Relaxed structures from a DFT study of a free-standing 0.8 nm thick (110) film of CoAl (Pm-3m); 4 atomic layers, with 8.9 F atoms/nm² adsorbed in an ordered layer on the top face

They can include metastable forms, forms that only their symmetry keeps from distorting, and reference structures, such as a clean host or a free molecule. Many lattices were held, and may come from another functional.

A film (4 Al, 4 Co and 1 F atoms), relaxed in PBEsol:
9
Lattice="2.8232 0 0 0 3.9926 0 0 0 21" pbc="T T F"
Al 1.428 0.083 7.4
Co 0.016 2.074 7.612
Co 0.016 0.102 9.495
Al 1.427 2.105 9.541
Al 1.427 0.112 11.46
Co 0.015 2.113 11.562
Co 0.015 0.3 13.327
Al 1.426 2.237 13.692
F 0.013 2.912 14.9
